Relaxed structures: Ni3In with Pt on 2 of 18 Ni sites and Sn on 2 of 6 In sites

The cell and atoms relaxed within their starting symmetry. The learned potential PET-MAD chose the sites of any additives.

The crystal (In4Ni16Pt2Sn2), relaxed in r2SCAN:
{"group": "C2/c", "cell": {"a": 10.07, "b": 9.172, "c": 6.832, "beta": 96.25}, "sites": [["In", "8f", 0.1741, 0.0881, 0.5836], ["Ni", "8f", 0.0767, 0.335, 0.4101], ["Ni", "8f", 0.0913, 0.174, 0.9247], ["Ni", "8f", 0.1642, 0.4087, 0.0831], ["Ni", "8f", 0.2488, 0.1715, 0.2354], ["Pt", "4e", 0, 0.0886, 0.25], ["Sn", "4e", 0, 0.4145, 0.75]]}
